Relaxed structures from a DFT study of the reaction Zn* + GaCl3(g) → [1 Ga in Zn's place, with 1 Cl adsorbed]* + ZnCl2(g) at a top Zn atom (originally bonded to 3 O) on bare wurtzite ZnO(10-10)

They can include metastable forms and reference structures, such as a clean host or a free molecule. Learned potentials proposed many of the starting structures, and made any amorphous part.

A slab (ClGaO64Zn63), relaxed in r2SCAN+rVV10 with the first 64 atoms held:
129
Lattice="12.232 0 0 -5.4269 10.9622 0 0 0 30" pbc="T T F"
O 2.527 0.332 6
O 8.643 0.332 6
O 4.228 3.072 6
O 10.344 3.072 6
O -0.187 5.813 6
O 5.929 5.813 6
O 1.514 8.554 6
O 7.63 8.554 6
Zn 0.992 1.289 6.344
Zn 7.108 1.289 6.344
Zn 2.693 4.03 6.344
Zn 8.809 4.03 6.344
Zn -1.722 6.77 6.344
Zn 4.394 6.77 6.344
Zn -0.02 9.511 6.344
Zn 6.096 9.511 6.344
Zn 3.892 1.382 6.815
Zn 10.008 1.382 6.815
Zn -0.522 4.123 6.815
Zn 5.593 4.123 6.815
Zn 1.179 6.863 6.815
Zn 7.295 6.863 6.815
Zn -3.236 9.604 6.815
Zn 2.88 9.604 6.815
O 5.562 0.35 6.964
O 11.678 0.35 6.964
O 1.147 3.091 6.964
O 7.263 3.091 6.964
O 2.848 5.832 6.964
O 8.964 5.832 6.964
O -1.566 8.572 6.964
O 4.55 8.572 6.964
O 3.349 1.715 8.765
O 9.465 1.715 8.765
O -1.066 4.455 8.765
O 5.05 4.455 8.765
O 0.635 7.196 8.765
O 6.751 7.196 8.765
O -3.779 9.936 8.765
O 2.336 9.936 8.765
Zn 6.102 0.01 8.878
Zn 12.218 0.01 8.878
Zn 1.687 2.75 8.878
Zn 7.803 2.75 8.878
Zn 3.389 5.491 8.878
Zn 9.505 5.491 8.878
Zn -1.026 8.231 8.878
Zn 5.09 8.231 8.878
Zn 3.021 0.02 9.675
Zn 9.136 0.02 9.675
Zn 4.722 2.76 9.675
Zn 10.838 2.76 9.675
Zn 0.307 5.501 9.675
Zn 6.423 5.501 9.675
Zn 2.008 8.242 9.675
Zn 8.124 8.242 9.675
O 0.285 1.722 9.758
O 6.401 1.722 9.758
O 1.986 4.463 9.758
O 8.102 4.463 9.758
O -2.428 7.203 9.758
O 3.688 7.203 9.758
O -0.727 9.944 9.758
O 5.389 9.944 9.758
O 2.485 0.33 11.575
O 8.612 0.349 11.563
Zn 0.816 1.387 11.639
Zn 6.931 1.39 11.644
O 4.194 3.09 11.566
O 10.313 3.084 11.56
Zn 2.517 4.134 11.638
Zn 8.628 4.113 11.631
O -0.218 5.829 11.561
O 5.91 5.845 11.574
Zn -1.894 6.87 11.632
Zn 4.222 6.875 11.64
O 1.488 8.572 11.56
O 7.592 8.575 11.554
Zn -0.184 9.623 11.632
Zn 5.916 9.614 11.644
Zn 3.888 1.371 12.44
Zn 10.017 1.374 12.447
Zn -0.525 4.119 12.441
Zn 5.598 4.127 12.441
Zn 1.179 6.863 12.441
Zn 2.887 9.599 12.447
O 1.139 3.088 12.545
O 2.841 5.83 12.546
O 8.959 5.815 12.514
Zn 7.32 6.876 12.459
O -1.563 8.573 12.515
Zn -3.242 9.573 12.463
O 11.683 0.344 12.559
O 5.554 0.35 12.551
O 7.252 3.086 12.551
O 4.55 8.562 12.561
O 9.452 1.745 14.347
O 2.307 9.935 14.348
O 3.336 1.7 14.357
O -1.08 4.47 14.356
O 5.059 4.475 14.357
Zn 9.467 5.487 14.444
O 0.62 7.201 14.355
O 6.84 7.265 14.393
Zn -1.039 8.258 14.444
O -3.797 9.832 14.396
Zn 6.069 0.014 14.506
Zn 12.21 0.001 14.513
Zn 1.677 2.757 14.486
Zn 7.778 2.773 14.507
Zn 3.375 5.493 14.487
Zn 5.092 8.242 14.514
Zn -1.222 2.659 14.972
Zn 4.876 2.667 14.968
Zn 0.478 5.394 14.967
Zn 6.575 5.443 15.006
Zn 2.182 8.132 14.972
Zn -2.279 10.875 15.008
Zn 3.835 10.907 14.959
O -2.508 7.25 15.132
O 0.318 1.7 15.298
O 6.414 1.709 15.309
O 2.016 4.442 15.308
O 8.112 4.469 15.31
O 3.725 7.179 15.3
Ga -4.03 8.198 15.337
O -0.729 9.923 15.311
O 5.371 9.955 15.27
Cl 7.602 8.565 17.36
